Relaxed structures from a DFT study of the reaction O-H* + InEt3 → O-InEt2* + C2H6 (first ligand exchange) on hydroxylated rutile SnO2(110), with 4.7 terminal OH and 4.7 bridging OH per nm²

They can include metastable forms and reference structures, such as a clean host or a free molecule. Learned potentials proposed many of the starting structures, and made any amorphous part.

A slab (C6H39InO108Sn48), relaxed in r2SCAN+rVV10 with the first 90 atoms held:
202
Lattice="11.7086 0 0 4.0184 10.9974 0 0 0 32.5" pbc="T T F"
H 0.828 0.143 6.003
H 3.453 1.976 6.006
H 6.062 3.806 6
H 8.692 5.643 6.003
H 11.317 7.475 6.007
H 13.927 9.304 6.001
O 2.922 1.295 6.444
O 5.537 3.125 6.444
O 8.164 4.962 6.444
O 10.786 6.794 6.445
O 13.402 8.622 6.445
O 4.319 10.459 6.444
H 6.565 1.755 6.693
H 9.187 3.588 6.692
H 11.807 5.422 6.694
H 2.718 7.256 6.695
H 5.341 9.089 6.694
H 7.963 10.921 6.693
O 7.095 1.01 7.107
O 9.716 2.843 7.107
O 12.337 4.676 7.109
O 3.249 6.51 7.108
O 5.871 8.343 7.108
O 8.492 10.176 7.108
O 9.669 0.12 8.24
O 12.29 1.953 8.241
O 3.202 3.786 8.242
O 5.824 5.618 8.24
O 8.445 7.452 8.241
O 11.066 9.284 8.242
Sn 2.659 1.777 8.392
Sn 5.279 3.61 8.392
Sn 7.901 5.443 8.391
Sn 10.522 7.275 8.392
Sn 13.143 9.109 8.392
Sn 4.056 10.942 8.392
Sn 8.5 1.793 8.464
Sn 11.122 3.626 8.466
Sn 2.034 5.459 8.466
Sn 4.655 7.292 8.465
Sn 7.277 9.125 8.466
Sn 9.898 10.958 8.466
O 4.719 1.633 8.638
O 7.339 3.466 8.635
O 9.961 5.299 8.638
O 12.582 7.132 8.638
O 3.494 8.965 8.635
O 6.116 10.798 8.637
O 7.262 0.776 9.745
O 9.883 2.609 9.745
O 12.504 4.442 9.746
O 3.417 6.274 9.746
O 6.038 8.107 9.745
O 8.659 9.94 9.746
O 11.658 0.071 10.449
O 5.192 3.738 10.449
O 7.813 5.57 10.449
O 2.571 1.904 10.45
O 10.434 7.403 10.45
O 13.056 9.236 10.45
Sn 1.314 0.911 11.747
O 5.114 1.058 11.712
Sn 3.936 2.744 11.747
O 7.735 2.891 11.712
Sn 6.556 4.577 11.747
O 10.356 4.724 11.713
Sn 9.178 6.41 11.747
O 12.977 6.557 11.713
Sn 11.799 8.243 11.747
O 3.89 8.39 11.713
Sn 14.42 10.076 11.748
O 6.511 10.223 11.714
Sn 7.173 0.904 11.802
Sn 9.794 2.737 11.802
Sn 12.415 4.57 11.802
Sn 3.328 6.403 11.802
Sn 5.949 8.236 11.802
Sn 8.57 10.069 11.802
O 9.226 0.759 11.857
O 11.847 2.592 11.857
O 2.76 4.425 11.858
O 5.381 6.258 11.858
O 8.002 8.091 11.858
O 10.623 9.924 11.857
O 2.657 1.782 13.054
O 5.278 3.615 13.054
O 7.899 5.448 13.054
O 10.52 7.28 13.054
O 13.141 9.114 13.054
O 4.054 10.947 13.054
O 9.744 2.807 13.849
O 12.367 4.641 13.849
O 3.276 6.473 13.849
O 5.899 8.308 13.847
O 8.52 10.142 13.849
O 7.124 0.977 13.85
O 9.639 0.165 15.05
O 3.177 3.83 15.048
O 5.795 5.662 15.048
O 8.419 7.499 15.047
O 11.038 9.329 15.044
Sn 11.694 0.019 15.097
Sn 2.609 1.853 15.1
O 12.265 1.997 15.051
Sn 5.229 3.684 15.101
Sn 7.85 5.519 15.098
Sn 4.619 7.343 15.149
Sn 10.472 7.351 15.1
Sn 13.091 9.183 15.1
Sn 5.846 0.012 15.151
O 4.667 1.698 15.197
Sn 8.464 1.846 15.161
O 7.287 3.531 15.188
Sn 11.088 3.679 15.153
O 9.909 5.366 15.192
Sn 13.708 5.511 15.159
O 12.53 7.197 15.191
O 3.441 9.03 15.191
Sn 7.244 9.18 15.153
O 6.064 10.864 15.191
O 5.983 8.185 16.444
O 7.197 0.851 16.462
O 9.835 2.683 16.452
O 12.455 4.513 16.454
O 3.367 6.352 16.457
O 8.609 10.025 16.457
O 11.61 0.138 17.153
O 2.534 1.974 17.163
O 5.143 3.801 17.163
O 7.761 5.645 17.152
O 10.384 7.486 17.159
O 12.999 9.309 17.158
O 7.682 2.955 18.237
O 10.31 4.786 18.259
O 12.926 6.617 18.262
O 3.847 8.453 18.278
O 6.463 10.289 18.262
Sn 1.277 0.962 18.425
O 5.059 1.108 18.36
Sn 3.904 2.798 18.449
Sn 6.528 4.626 18.434
Sn 9.149 6.453 18.431
Sn 11.768 8.289 18.444
Sn 14.387 10.123 18.433
Sn 7.131 0.981 18.519
Sn 9.743 2.811 18.508
Sn 12.366 4.641 18.511
Sn 3.277 6.475 18.517
Sn 5.899 8.303 18.49
Sn 8.522 10.126 18.513
O 9.206 0.798 18.645
O 7.973 8.122 18.631
O 11.82 2.634 18.656
O 2.735 4.466 18.663
O 5.357 6.302 18.667
O 10.594 9.969 18.699
O 2.658 1.767 19.802
O 5.308 3.59 19.801
O 7.934 5.404 19.788
O 10.546 7.244 19.795
O 13.185 9.069 19.79
O 4.08 10.918 19.792
H 5.836 2.864 20.242
H 8.469 4.658 20.203
H 11.072 6.502 20.22
H 13.713 8.32 20.209
H 4.604 10.182 20.217
H 3.151 1.05 20.269
O 5.708 8.84 20.441
O 6.98 1.55 20.454
O 9.465 3.289 20.45
O 12.11 5.128 20.459
O 2.999 6.954 20.46
O 8.1 10.402 20.505
H 7.347 9.797 20.686
H 8.872 2.629 20.845
H 11.604 4.442 20.916
H 2.458 6.277 20.892
H 5.341 8.135 20.991
H 6.788 0.826 21.067
H 11.294 9.884 21.276
H 7.98 7.613 21.54
H 4.557 2.141 22.064
C 11.096 9.897 22.352
H 2.214 1.191 22.519
C 8.038 7.527 22.628
H 11.123 8.845 22.655
In 8.994 10.5 22.681
H 8.138 0.757 22.83
H 7.363 6.711 22.917
H 9.054 7.2 22.862
H 13.176 10.323 22.886
C 4.323 1.575 22.972
H 6.661 9.139 23.124
C 12.166 10.693 23.096
C 2.829 1.669 23.288
C 7.695 8.84 23.324
H 2.484 2.706 23.368
H 4.913 2.04 23.768
H 2.588 1.172 24.231
H 12.025 10.642 24.178
H 7.783 8.743 24.41

A slab (C4H33InO108Sn48), relaxed in r2SCAN+rVV10 with the first 90 atoms held:
194
Lattice="11.7086 0 0 4.0184 10.9974 0 0 0 32.5" pbc="T T F"
H 0.828 0.143 6.004
H 3.453 1.976 6.006
H 6.062 3.806 6
H 8.692 5.643 6.003
H 11.317 7.475 6.007
H 13.927 9.304 6.001
O 2.922 1.295 6.444
O 5.537 3.125 6.444
O 8.164 4.962 6.444
O 10.786 6.794 6.445
O 13.402 8.622 6.445
O 4.319 10.459 6.444
H 6.565 1.755 6.693
H 9.187 3.588 6.692
H 11.807 5.422 6.694
H 2.718 7.256 6.695
H 5.341 9.089 6.694
H 7.963 10.921 6.693
O 7.095 1.01 7.107
O 9.716 2.843 7.107
O 12.337 4.676 7.109
O 3.249 6.51 7.108
O 5.871 8.343 7.108
O 8.492 10.176 7.108
O 9.669 0.12 8.24
O 12.29 1.953 8.241
O 3.202 3.786 8.242
O 5.824 5.619 8.24
O 8.445 7.452 8.241
O 11.066 9.284 8.242
Sn 2.659 1.777 8.392
Sn 5.279 3.61 8.392
Sn 7.901 5.443 8.391
Sn 10.522 7.275 8.392
Sn 13.143 9.109 8.392
Sn 4.056 10.942 8.392
Sn 8.5 1.793 8.464
Sn 11.122 3.626 8.466
Sn 2.034 5.459 8.466
Sn 4.655 7.292 8.465
Sn 7.277 9.125 8.466
Sn 9.898 10.958 8.466
O 4.719 1.633 8.638
O 7.339 3.466 8.635
O 9.961 5.299 8.638
O 12.582 7.132 8.639
O 3.494 8.965 8.635
O 6.116 10.798 8.637
O 7.262 0.776 9.745
O 9.883 2.609 9.745
O 12.504 4.442 9.746
O 3.417 6.274 9.745
O 6.038 8.107 9.745
O 8.659 9.94 9.746
O 11.658 0.071 10.449
O 2.571 1.904 10.45
O 5.192 3.738 10.449
O 7.813 5.571 10.449
O 10.434 7.403 10.45
O 13.055 9.236 10.45
Sn 1.314 0.911 11.747
O 5.114 1.058 11.712
Sn 3.936 2.744 11.747
O 7.735 2.891 11.712
Sn 6.556 4.577 11.747
O 10.356 4.724 11.713
Sn 9.178 6.41 11.747
O 12.977 6.557 11.713
Sn 11.799 8.243 11.747
O 3.89 8.39 11.713
Sn 14.42 10.076 11.748
O 6.511 10.223 11.714
Sn 7.173 0.905 11.802
Sn 9.794 2.737 11.802
Sn 12.415 4.57 11.802
Sn 3.328 6.403 11.802
Sn 5.949 8.236 11.802
Sn 8.57 10.069 11.803
O 9.226 0.759 11.857
O 11.847 2.592 11.857
O 2.76 4.425 11.858
O 5.381 6.258 11.858
O 8.002 8.091 11.858
O 10.623 9.924 11.857
O 2.657 1.782 13.054
O 5.278 3.615 13.054
O 7.899 5.448 13.054
O 10.52 7.281 13.055
O 13.141 9.114 13.055
O 4.054 10.947 13.054
O 7.121 0.976 13.846
O 9.743 2.81 13.847
O 12.365 4.643 13.846
O 3.282 6.469 13.848
O 5.902 8.302 13.848
O 8.524 10.136 13.849
O 9.642 0.166 15.041
O 12.262 1.998 15.038
O 5.798 5.665 15.049
O 8.418 7.496 15.047
Sn 11.696 0.018 15.099
Sn 2.604 1.848 15.105
Sn 5.228 3.684 15.097
O 3.173 3.828 15.057
Sn 7.851 5.517 15.101
Sn 10.472 7.35 15.099
Sn 13.096 9.186 15.105
O 11.04 9.33 15.058
Sn 5.843 0.013 15.156
O 4.663 1.698 15.19
Sn 8.466 1.845 15.153
O 7.287 3.532 15.188
Sn 11.088 3.678 15.153
O 9.909 5.364 15.188
Sn 13.708 5.512 15.152
O 12.531 7.199 15.191
Sn 4.624 7.346 15.155
O 3.445 9.027 15.179
Sn 7.242 9.175 15.152
O 6.066 10.859 15.182
O 7.204 0.858 16.447
O 12.449 4.524 16.447
O 9.831 2.686 16.452
O 3.365 6.357 16.451
O 5.982 8.197 16.463
O 8.593 10.019 16.456
O 11.626 0.124 17.141
O 2.51 1.939 17.166
O 5.143 3.807 17.15
O 7.764 5.646 17.157
O 10.384 7.473 17.155
O 13.039 9.304 17.163
O 5.059 1.113 18.26
O 7.687 2.956 18.266
O 10.303 4.786 18.277
O 12.933 6.618 18.267
O 3.857 8.446 18.321
Sn 3.898 2.785 18.417
Sn 6.527 4.619 18.432
Sn 9.148 6.455 18.439
Sn 11.777 8.293 18.42
O 6.463 10.264 18.384
Sn 1.253 0.946 18.47
Sn 7.121 0.979 18.503
Sn 9.749 2.802 18.512
Sn 12.365 4.646 18.505
Sn 3.284 6.463 18.502
Sn 5.901 8.302 18.526
Sn 8.535 10.131 18.511
Sn 14.409 10.142 18.463
O 9.181 0.804 18.639
O 2.733 4.456 18.637
O 10.611 9.962 18.63
O 11.825 2.653 18.65
O 5.363 6.291 18.654
O 7.978 8.126 18.677
O 2.696 1.753 19.794
O 5.302 3.57 19.784
O 7.929 5.406 19.799
O 10.557 7.25 19.791
O 13.167 9.066 19.797
O 4.032 10.972 19.773
H 3.217 1.026 20.224
H 5.832 2.824 20.197
H 8.458 4.66 20.209
H 11.087 6.51 20.208
H 13.686 8.328 20.218
O 6.85 1.443 20.455
O 9.485 3.27 20.465
O 12.126 5.126 20.46
O 3.044 6.873 20.464
O 8.39 10.617 20.471
O 5.676 8.469 20.586
H 5.173 7.679 20.847
H 6.278 0.771 20.857
H 8.936 2.594 20.888
H 11.599 4.447 20.905
H 2.48 6.196 20.866
H 8.033 9.887 20.99
H 1.06 2.348 21.683
In 4.614 10.127 21.684
H 2.886 0.649 22.229
H 13.721 9.507 22.217
C 1.889 0.581 22.661
C 1.195 1.946 22.689
H 3.02 8.14 22.66
C 14.642 9.226 22.729
H 11.916 1.892 23.155
H 1.778 2.68 23.254
H 2.018 0.199 23.678
C 14.62 9.694 24.185
H 14.519 10.779 24.263
H 13.782 9.254 24.734
H 3.824 9.42 24.719

A slab (C4H33InO108Sn48), relaxed in r2SCAN+rVV10 with the first 90 atoms held:
194
Lattice="11.7086 0 0 4.0184 10.9974 0 0 0 32.5" pbc="T T F"
H 0.828 0.143 6.004
H 3.453 1.976 6.006
H 6.062 3.806 6
H 8.692 5.643 6.003
H 11.317 7.475 6.007
H 13.927 9.304 6.001
O 2.922 1.295 6.444
O 5.537 3.125 6.444
O 8.164 4.962 6.444
O 10.786 6.794 6.445
O 13.402 8.622 6.445
O 4.319 10.459 6.444
H 6.565 1.755 6.693
H 9.187 3.588 6.692
H 11.807 5.422 6.694
H 2.718 7.256 6.695
H 5.341 9.089 6.694
H 7.963 10.921 6.693
O 7.095 1.01 7.107
O 9.716 2.843 7.107
O 12.337 4.676 7.109
O 3.249 6.51 7.108
O 5.871 8.343 7.108
O 8.492 10.176 7.108
O 9.669 0.12 8.24
O 12.29 1.953 8.241
O 3.202 3.786 8.242
O 5.824 5.619 8.24
O 8.445 7.452 8.241
O 11.066 9.284 8.242
Sn 2.659 1.777 8.392
Sn 5.279 3.61 8.392
Sn 7.901 5.443 8.391
Sn 10.522 7.275 8.392
Sn 13.143 9.109 8.392
Sn 4.056 10.942 8.392
Sn 8.5 1.793 8.464
Sn 11.122 3.626 8.466
Sn 2.034 5.459 8.466
Sn 4.655 7.292 8.465
Sn 7.277 9.125 8.466
Sn 9.898 10.958 8.466
O 4.719 1.633 8.638
O 7.339 3.466 8.635
O 9.961 5.299 8.638
O 12.582 7.132 8.639
O 3.494 8.965 8.635
O 6.116 10.798 8.637
O 7.262 0.776 9.745
O 9.883 2.609 9.745
O 12.504 4.442 9.746
O 3.417 6.274 9.745
O 6.038 8.107 9.745
O 8.659 9.94 9.746
O 11.658 0.071 10.449
O 2.571 1.904 10.45
O 5.192 3.738 10.449
O 7.813 5.571 10.449
O 10.434 7.403 10.45
O 13.055 9.236 10.45
Sn 1.314 0.911 11.747
O 5.114 1.058 11.712
Sn 3.936 2.744 11.747
O 7.735 2.891 11.712
Sn 6.556 4.577 11.747
O 10.356 4.724 11.713
Sn 9.178 6.41 11.747
O 12.977 6.557 11.713
Sn 11.799 8.243 11.747
O 3.89 8.39 11.713
Sn 14.42 10.076 11.748
O 6.511 10.223 11.714
Sn 7.173 0.905 11.802
Sn 9.794 2.737 11.802
Sn 12.415 4.57 11.802
Sn 3.328 6.403 11.802
Sn 5.949 8.236 11.802
Sn 8.57 10.069 11.803
O 9.226 0.759 11.857
O 11.847 2.592 11.857
O 2.76 4.425 11.858
O 5.381 6.258 11.858
O 8.002 8.091 11.858
O 10.623 9.924 11.857
O 2.657 1.782 13.054
O 5.278 3.615 13.054
O 7.899 5.448 13.054
O 10.52 7.281 13.055
O 13.141 9.114 13.055
O 4.054 10.947 13.054
O 7.121 0.976 13.847
O 9.742 2.811 13.846
O 12.365 4.643 13.846
O 3.282 6.469 13.848
O 5.902 8.303 13.848
O 8.524 10.136 13.849
O 9.642 0.166 15.041
O 12.262 1.998 15.038
O 5.798 5.665 15.048
O 8.418 7.496 15.047
Sn 11.696 0.018 15.1
Sn 2.603 1.848 15.106
Sn 5.228 3.685 15.097
O 3.173 3.828 15.057
Sn 7.851 5.517 15.101
Sn 10.472 7.35 15.099
Sn 13.096 9.186 15.105
O 11.04 9.33 15.058
Sn 5.843 0.013 15.156
O 4.663 1.698 15.191
Sn 8.466 1.845 15.153
O 7.287 3.532 15.188
Sn 11.088 3.678 15.153
O 9.909 5.364 15.189
Sn 13.708 5.512 15.152
O 12.531 7.199 15.19
Sn 4.624 7.346 15.154
O 3.445 9.027 15.179
Sn 7.242 9.175 15.152
O 6.066 10.858 15.182
O 7.204 0.857 16.447
O 12.449 4.523 16.447
O 3.366 6.357 16.45
O 9.831 2.686 16.452
O 5.982 8.196 16.462
O 8.593 10.02 16.456
O 11.625 0.125 17.144
O 2.508 1.939 17.167
O 5.143 3.808 17.15
O 7.764 5.646 17.158
O 10.384 7.474 17.155
O 13.039 9.306 17.163
O 5.059 1.113 18.259
O 7.686 2.957 18.265
O 10.304 4.786 18.276
O 12.932 6.618 18.262
O 3.858 8.447 18.322
Sn 3.898 2.785 18.416
Sn 6.527 4.62 18.433
Sn 9.148 6.456 18.439
Sn 11.777 8.294 18.42
O 6.462 10.265 18.384
Sn 1.252 0.946 18.473
Sn 7.12 0.98 18.503
Sn 9.748 2.802 18.512
Sn 12.365 4.646 18.505
Sn 3.283 6.464 18.499
Sn 5.902 8.301 18.525
Sn 8.535 10.131 18.51
Sn 14.408 10.142 18.465
O 9.181 0.804 18.642
O 2.732 4.457 18.639
O 10.611 9.963 18.632
O 11.824 2.653 18.654
O 5.362 6.292 18.658
O 7.979 8.127 18.675
O 2.696 1.754 19.793
O 5.302 3.57 19.784
O 7.929 5.407 19.799
O 10.557 7.25 19.79
O 13.17 9.062 19.796
O 4.031 10.967 19.778
H 3.218 1.026 20.222
H 5.832 2.823 20.196
H 8.458 4.66 20.209
H 11.087 6.509 20.207
H 13.697 8.315 20.197
O 6.848 1.447 20.454
O 9.482 3.274 20.464
O 12.126 5.131 20.46
O 3.031 6.882 20.459
O 8.389 10.619 20.47
O 5.692 8.471 20.585
H 6.28 0.774 20.858
H 8.933 2.598 20.888
H 11.602 4.452 20.908
H 2.466 6.206 20.863
H 5.207 7.674 20.856
H 8.028 9.89 20.989
H 1.023 2.349 21.675
In 4.627 10.125 21.687
H 2.888 0.685 22.205
H 13.919 8.854 22.2
C 1.895 0.599 22.644
C 1.177 1.951 22.68
C 14.771 9.126 22.818
H 3.934 7.129 22.9
H 11.905 1.879 23.158
H 1.753 2.697 23.237
H 14.417 9.889 23.519
C 3.606 7.917 23.58
H 2.039 0.218 23.66
H 2.843 7.479 24.232
H 4.455 8.179 24.216

A slab (C4H33InO108Sn48), relaxed in r2SCAN+rVV10 with the first 90 atoms held:
194
Lattice="11.7086 0 0 4.0184 10.9974 0 0 0 32.5" pbc="T T F"
H 0.828 0.143 6.004
H 3.453 1.976 6.006
H 6.062 3.806 6
H 8.692 5.643 6.003
H 11.317 7.475 6.007
H 13.927 9.304 6.001
O 2.922 1.295 6.444
O 5.537 3.125 6.444
O 8.164 4.962 6.444
O 10.786 6.794 6.445
O 13.402 8.622 6.445
O 4.319 10.459 6.444
H 6.565 1.755 6.693
H 9.187 3.588 6.692
H 11.807 5.422 6.694
H 2.718 7.256 6.695
H 5.341 9.089 6.694
H 7.963 10.921 6.693
O 7.095 1.01 7.107
O 9.716 2.843 7.107
O 12.337 4.676 7.109
O 3.249 6.51 7.108
O 5.871 8.343 7.108
O 8.492 10.176 7.108
O 9.669 0.12 8.24
O 12.29 1.953 8.241
O 3.202 3.786 8.242
O 5.824 5.619 8.24
O 8.445 7.452 8.241
O 11.066 9.284 8.242
Sn 2.659 1.777 8.392
Sn 5.279 3.61 8.392
Sn 7.901 5.443 8.391
Sn 10.522 7.275 8.392
Sn 13.143 9.109 8.392
Sn 4.056 10.942 8.392
Sn 8.5 1.793 8.464
Sn 11.122 3.626 8.466
Sn 2.034 5.459 8.466
Sn 4.655 7.292 8.465
Sn 7.277 9.125 8.466
Sn 9.898 10.958 8.466
O 4.719 1.633 8.638
O 7.339 3.466 8.635
O 9.961 5.299 8.638
O 12.582 7.132 8.639
O 3.494 8.965 8.635
O 6.116 10.798 8.637
O 7.262 0.776 9.745
O 9.883 2.609 9.745
O 12.504 4.442 9.746
O 3.417 6.274 9.745
O 6.038 8.107 9.745
O 8.659 9.94 9.746
O 11.658 0.071 10.449
O 2.571 1.904 10.45
O 5.192 3.738 10.449
O 7.813 5.571 10.449
O 10.434 7.403 10.45
O 13.055 9.236 10.45
Sn 1.314 0.911 11.747
O 5.114 1.058 11.712
Sn 3.936 2.744 11.747
O 7.735 2.891 11.712
Sn 6.556 4.577 11.747
O 10.356 4.724 11.713
Sn 9.178 6.41 11.747
O 12.977 6.557 11.713
Sn 11.799 8.243 11.747
O 3.89 8.39 11.713
Sn 14.42 10.076 11.748
O 6.511 10.223 11.714
Sn 7.173 0.905 11.802
Sn 9.794 2.737 11.802
Sn 12.415 4.57 11.802
Sn 3.328 6.403 11.802
Sn 5.949 8.236 11.802
Sn 8.57 10.069 11.803
O 9.226 0.759 11.857
O 11.847 2.592 11.857
O 2.76 4.425 11.858
O 5.381 6.258 11.858
O 8.002 8.091 11.858
O 10.623 9.924 11.857
O 2.657 1.782 13.054
O 5.278 3.615 13.054
O 7.899 5.448 13.054
O 10.52 7.281 13.055
O 13.141 9.114 13.055
O 4.054 10.947 13.054
O 7.121 0.976 13.846
O 9.742 2.811 13.846
O 12.364 4.643 13.845
O 3.282 6.47 13.847
O 5.902 8.303 13.847
O 8.524 10.136 13.849
O 9.642 0.166 15.041
O 12.262 1.998 15.039
O 5.797 5.665 15.048
O 8.418 7.496 15.046
Sn 11.696 0.018 15.101
Sn 2.603 1.848 15.106
Sn 5.228 3.684 15.097
O 3.173 3.827 15.056
Sn 7.851 5.517 15.101
Sn 10.472 7.35 15.099
Sn 13.096 9.187 15.105
O 11.04 9.33 15.058
Sn 5.843 0.014 15.156
O 4.663 1.698 15.19
Sn 8.466 1.846 15.153
O 7.287 3.532 15.188
Sn 11.087 3.678 15.153
O 9.909 5.364 15.188
Sn 13.708 5.512 15.151
O 12.531 7.2 15.191
Sn 4.624 7.346 15.154
O 3.445 9.027 15.18
Sn 7.242 9.175 15.151
O 6.066 10.859 15.183
O 7.205 0.857 16.447
O 12.449 4.524 16.447
O 3.365 6.357 16.448
O 9.831 2.686 16.451
O 5.982 8.196 16.461
O 8.593 10.019 16.456
O 11.626 0.126 17.146
O 5.142 3.807 17.15
O 2.509 1.939 17.168
O 7.764 5.647 17.157
O 10.384 7.474 17.155
O 13.039 9.307 17.164
O 5.059 1.114 18.256
O 7.687 2.956 18.264
O 10.303 4.787 18.275
O 12.932 6.619 18.265
O 3.857 8.447 18.318
Sn 3.898 2.786 18.417
Sn 6.526 4.619 18.431
Sn 9.148 6.456 18.439
Sn 11.777 8.295 18.42
O 6.461 10.263 18.384
Sn 1.254 0.948 18.476
Sn 7.12 0.979 18.503
Sn 9.748 2.802 18.511
Sn 12.364 4.646 18.504
Sn 3.283 6.464 18.498
Sn 5.902 8.299 18.523
Sn 8.534 10.132 18.51
Sn 14.41 10.143 18.468
O 9.181 0.804 18.643
O 2.732 4.458 18.638
O 5.36 6.289 18.65
O 10.609 9.963 18.634
O 11.823 2.653 18.651
O 7.979 8.128 18.675
O 2.697 1.755 19.798
O 5.303 3.571 19.784
O 7.928 5.407 19.798
O 10.557 7.25 19.79
O 13.169 9.063 19.797
O 4.038 10.966 19.782
H 3.225 1.026 20.222
H 5.833 2.823 20.195
H 8.457 4.661 20.208
H 11.089 6.509 20.205
H 13.696 8.319 20.201
O 6.846 1.449 20.454
O 9.482 3.273 20.464
O 12.122 5.128 20.458
O 3.041 6.885 20.46
O 8.38 10.633 20.466
O 5.677 8.448 20.58
H 5.167 7.66 20.834
H 6.273 0.779 20.857
H 8.93 2.598 20.886
H 11.59 4.449 20.898
H 2.483 6.208 20.87
H 8.012 9.912 20.99
In 4.647 10.116 21.683
H 2.302 1.27 22.125
H 13.887 8.948 22.188
C 2.07 0.384 22.715
C 14.742 9.197 22.814
H 3.832 7.171 22.935
H 7.024 10.835 22.857
H 14.407 9.983 23.498
C 3.522 7.98 23.6
H 0.553 1.367 23.942
C 1.47 0.785 24.065
H 14.445 7.58 24.248
H 4.374 8.22 24.243
H 2.165 1.401 24.644
H 5.236 10.915 24.68

A slab (C4H33InO108Sn48), relaxed in r2SCAN+rVV10 with the first 90 atoms held:
194
Lattice="11.7086 0 0 4.0184 10.9974 0 0 0 32.5" pbc="T T F"
H 0.828 0.143 6.003
H 3.453 1.976 6.006
H 6.062 3.806 6
H 8.692 5.643 6.003
H 11.317 7.475 6.007
H 13.927 9.304 6.001
O 2.922 1.295 6.444
O 5.537 3.125 6.444
O 8.164 4.962 6.444
O 10.786 6.794 6.445
O 13.402 8.622 6.445
O 4.319 10.459 6.444
H 6.565 1.755 6.693
H 9.187 3.588 6.692
H 11.807 5.422 6.694
H 2.718 7.256 6.695
H 5.341 9.089 6.694
H 7.963 10.921 6.693
O 7.095 1.01 7.107
O 9.716 2.843 7.107
O 12.337 4.676 7.109
O 3.249 6.51 7.108
O 5.871 8.343 7.108
O 8.492 10.176 7.108
O 9.669 0.12 8.24
O 12.29 1.953 8.241
O 3.202 3.786 8.242
O 5.824 5.618 8.24
O 8.445 7.452 8.241
O 11.066 9.284 8.242
Sn 2.659 1.777 8.392
Sn 5.279 3.61 8.392
Sn 7.901 5.443 8.391
Sn 10.522 7.275 8.392
Sn 13.143 9.109 8.392
Sn 4.056 10.942 8.392
Sn 8.5 1.793 8.464
Sn 11.122 3.626 8.466
Sn 2.034 5.459 8.466
Sn 4.655 7.292 8.465
Sn 7.277 9.125 8.466
Sn 9.898 10.958 8.466
O 4.719 1.633 8.638
O 7.339 3.466 8.635
O 9.961 5.299 8.638
O 12.582 7.132 8.638
O 3.494 8.965 8.635
O 6.116 10.798 8.637
O 7.262 0.776 9.745
O 9.883 2.609 9.745
O 12.504 4.442 9.746
O 3.417 6.274 9.746
O 6.038 8.107 9.745
O 8.659 9.94 9.746
O 11.658 0.071 10.449
O 5.192 3.738 10.449
O 7.813 5.57 10.449
O 2.571 1.904 10.45
O 10.434 7.403 10.45
O 13.056 9.236 10.45
Sn 1.314 0.911 11.747
O 5.114 1.058 11.712
Sn 3.936 2.744 11.747
O 7.735 2.891 11.712
Sn 6.556 4.577 11.747
O 10.356 4.724 11.713
Sn 9.178 6.41 11.747
O 12.977 6.557 11.713
Sn 11.799 8.243 11.747
O 3.89 8.39 11.713
Sn 14.42 10.076 11.748
O 6.511 10.223 11.714
Sn 7.173 0.904 11.802
Sn 9.794 2.737 11.802
Sn 12.415 4.57 11.802
Sn 3.328 6.403 11.802
Sn 5.949 8.236 11.802
Sn 8.57 10.069 11.802
O 9.226 0.759 11.857
O 11.847 2.592 11.857
O 2.76 4.425 11.858
O 5.381 6.258 11.858
O 8.002 8.091 11.858
O 10.623 9.924 11.857
O 2.657 1.782 13.054
O 5.278 3.615 13.054
O 7.899 5.448 13.054
O 10.52 7.28 13.054
O 13.141 9.114 13.054
O 4.054 10.947 13.054
O 7.127 0.971 13.849
O 9.742 2.808 13.847
O 12.364 4.643 13.847
O 3.277 6.476 13.846
O 5.904 8.303 13.848
O 8.524 10.135 13.849
O 12.263 1.999 15.04
O 3.176 3.831 15.039
O 11.039 9.328 15.047
Sn 11.699 0.022 15.103
O 9.643 0.165 15.058
Sn 2.609 1.85 15.097
Sn 5.225 3.681 15.105
Sn 7.85 5.517 15.097
O 5.795 5.66 15.057
Sn 10.473 7.349 15.101
O 8.419 7.498 15.05
Sn 13.093 9.183 15.098
Sn 5.844 0.01 15.152
O 4.67 1.694 15.182
Sn 8.464 1.846 15.155
O 7.285 3.53 15.19
Sn 11.088 3.678 15.153
O 9.909 5.365 15.188
Sn 13.709 5.51 15.153
O 12.531 7.197 15.188
Sn 4.621 7.345 15.15
O 3.444 9.032 15.191
Sn 7.246 9.18 15.157
O 6.066 10.859 15.178
O 9.825 2.691 16.446
O 3.362 6.358 16.448
O 7.196 0.853 16.457
O 12.453 4.518 16.452
O 5.986 8.189 16.45
O 8.603 10.031 16.466
O 2.54 1.957 17.139
O 11.642 0.141 17.16
O 5.133 3.772 17.166
O 7.765 5.64 17.151
O 10.386 7.479 17.158
O 13.003 9.305 17.155
O 7.68 2.945 18.26
O 10.309 4.789 18.268
O 12.924 6.619 18.276
O 3.848 8.451 18.269
O 6.476 10.279 18.317
O 5.066 1.1 18.39
Sn 6.52 4.618 18.418
Sn 9.149 6.452 18.433
Sn 11.769 8.288 18.441
Sn 14.398 10.125 18.416
Sn 1.304 0.979 18.46
Sn 7.139 0.964 18.51
Sn 3.875 2.781 18.467
Sn 9.741 2.812 18.502
Sn 12.371 4.634 18.512
Sn 3.277 6.479 18.505
Sn 5.906 8.295 18.5
Sn 8.52 10.136 18.532
O 9.215 0.797 18.628
O 11.802 2.636 18.643
O 2.738 4.487 18.647
O 5.354 6.29 18.641
O 7.984 8.124 18.654
O 10.596 9.958 18.685
O 2.634 1.815 19.769
O 5.316 3.587 19.795
O 7.925 5.401 19.785
O 10.551 7.237 19.801
O 13.18 9.082 19.789
O 4.082 10.895 19.788
H 5.836 2.861 20.225
H 8.456 4.654 20.197
H 11.079 6.491 20.211
H 13.711 8.34 20.205
H 4.603 10.157 20.205
O 7.006 1.448 20.47
O 9.471 3.276 20.454
O 12.114 5.104 20.466
O 3.032 6.957 20.46
O 5.677 8.71 20.465
O 8.26 10.299 20.592
H 7.729 9.521 20.833
H 8.903 2.601 20.857
H 11.581 4.422 20.9
H 2.495 6.281 20.897
H 5.131 8.025 20.879
H 6.656 0.716 20.992
In 3.218 0.986 21.687
H 11.759 1.712 21.656
H 3.766 4.182 21.786
H 5.575 2.415 22.195
H 5.034 10.396 22.233
C 1.397 0.318 22.672
C 12.054 1.431 22.669
C 4.594 2.36 22.663
C 3.948 3.745 22.77
H 11.143 1.121 23.191
H 12.416 2.334 23.168
H 2.991 3.708 23.296
H 4.588 4.444 23.318
H 1.693 0.074 23.697
H 4.751 1.936 23.66
